Relaxed structures: Ta(110) on BeAl2O4(100) (olivine structure)

The metal film is strained to fit the substrate, and the learned potential PET-MAD placed it. DFT then relaxed the substrate's upper half and the film's two nearest planes, with the rest of the film rigid.

The substrate's slab alone (24 Al, 12 Be and 48 O atoms), relaxed in r2SCAN+rVV10:
84
Lattice="-5.464 0 0 0 -13.2464 0 0 0 28.1626" pbc="T T F"
O -2.651 -9.916 5.5
O -0.084 -9.916 5.5
Al -4.099 -9.101 5.519
O -2.651 -5.5 5.5
O -0.084 -5.501 5.5
Al -4.099 -4.686 5.519
O -2.651 -1.085 5.5
O -0.084 -1.085 5.5
Al -4.099 -0.271 5.519
Be -1.367 -9.162 6.069
Be -1.367 -4.747 6.069
Be -1.367 -0.331 6.069
O -1.367 -12.077 6.333
O -1.367 -7.661 6.333
O -1.367 -3.246 6.333
O -4.099 -12.097 6.449
O -4.099 -7.681 6.449
O -4.099 -3.266 6.449
Al -2.664 -11.068 7.04
Al -0.07 -11.068 7.04
Al -2.664 -6.652 7.04
Al -0.07 -6.652 7.04
Al -2.664 -2.237 7.04
Al -0.07 -2.237 7.04
O -1.367 -9.924 7.7
O -1.367 -5.509 7.7
O -1.367 -1.093 7.7
O -4.099 -10.069 7.851
O -4.099 -5.653 7.851
O -4.099 -1.238 7.851
Be -4.099 -12.945 8.078
Be -4.099 -8.529 8.078
Be -4.099 -4.114 8.078
O -5.369 -12.158 8.639
O -2.829 -12.158 8.639
O -5.369 -7.742 8.639
O -2.829 -7.742 8.639
O -5.369 -3.327 8.639
O -2.829 -3.327 8.639
Al -1.366 -13.223 9.202
Al -1.366 -8.807 9.202
Al -1.366 -4.392 9.202
Al -4.099 -11.02 9.655
Al -4.099 -6.605 9.655
Al -4.099 -2.189 9.655
O -2.637 -9.952 10.2
O -0.097 -9.952 10.2
O -2.637 -5.536 10.2
O -0.097 -5.537 10.2
O -2.637 -1.121 10.2
O -0.097 -1.121 10.2
Be -1.367 -10.739 10.757
Be -1.367 -6.324 10.757
Be -1.367 -1.909 10.757
O -1.367 -12.278 10.988
O -1.367 -7.863 10.988
O -1.367 -3.447 10.988
O -4.099 -12.137 11.142
O -4.099 -7.722 11.142
O -4.099 -3.306 11.142
Al -5.397 -8.864 11.8
Al -2.801 -8.864 11.8
Al -5.397 -4.448 11.8
Al -2.801 -4.448 11.8
Al -5.397 -0.033 11.8
Al -2.801 -0.033 11.8
O -1.367 -9.891 12.393
O -1.367 -5.476 12.393
O -1.367 -1.06 12.393
O -4.099 -9.873 12.506
O -4.099 -5.458 12.506
O -4.099 -1.042 12.506
Be -4.099 -11.373 12.776
Be -4.099 -6.958 12.776
Be -4.099 -2.542 12.776
O -5.383 -12.127 13.341
O -2.815 -12.127 13.341
Al -1.367 -11.313 13.319
O -5.383 -7.712 13.341
O -2.815 -7.712 13.341
Al -1.367 -6.898 13.319
O -5.383 -3.297 13.341
O -2.815 -3.297 13.341
Al -1.367 -2.482 13.319

The strained film alone (36 Ta atoms), relaxed in r2SCAN+rVV10:
36
Lattice="-5.464 0 0 0 -13.2464 0 0 0 28.1626" pbc="T T F"
Ta -1.621 -12.296 15.86
Ta -4.657 -10.825 15.86
Ta -2.228 -9.353 15.86
Ta -5.264 -7.881 15.86
Ta -2.835 -6.409 15.86
Ta -0.407 -4.937 15.86
Ta -3.442 -3.465 15.86
Ta -1.014 -1.993 15.86
Ta -4.05 -0.522 15.86
Ta -0.104 -13.032 18.017
Ta -3.139 -11.56 18.017
Ta -0.711 -10.088 18.017
Ta -3.747 -8.617 18.017
Ta -1.318 -7.145 18.017
Ta -4.354 -5.673 18.017
Ta -1.925 -4.201 18.017
Ta -4.961 -2.729 18.017
Ta -2.532 -1.257 18.017
Ta -1.621 -12.296 20.278
Ta -4.657 -10.824 20.278
Ta -2.228 -9.352 20.278
Ta -5.264 -7.88 20.278
Ta -2.835 -6.409 20.278
Ta -0.407 -4.937 20.278
Ta -3.442 -3.465 20.278
Ta -1.014 -1.993 20.278
Ta -4.049 -0.521 20.278
Ta -0.103 -13.032 22.608
Ta -3.139 -11.56 22.608
Ta -0.71 -10.088 22.608
Ta -3.746 -8.616 22.608
Ta -1.317 -7.144 22.608
Ta -4.353 -5.673 22.608
Ta -1.924 -4.201 22.608
Ta -4.96 -2.729 22.608
Ta -2.532 -1.257 22.608
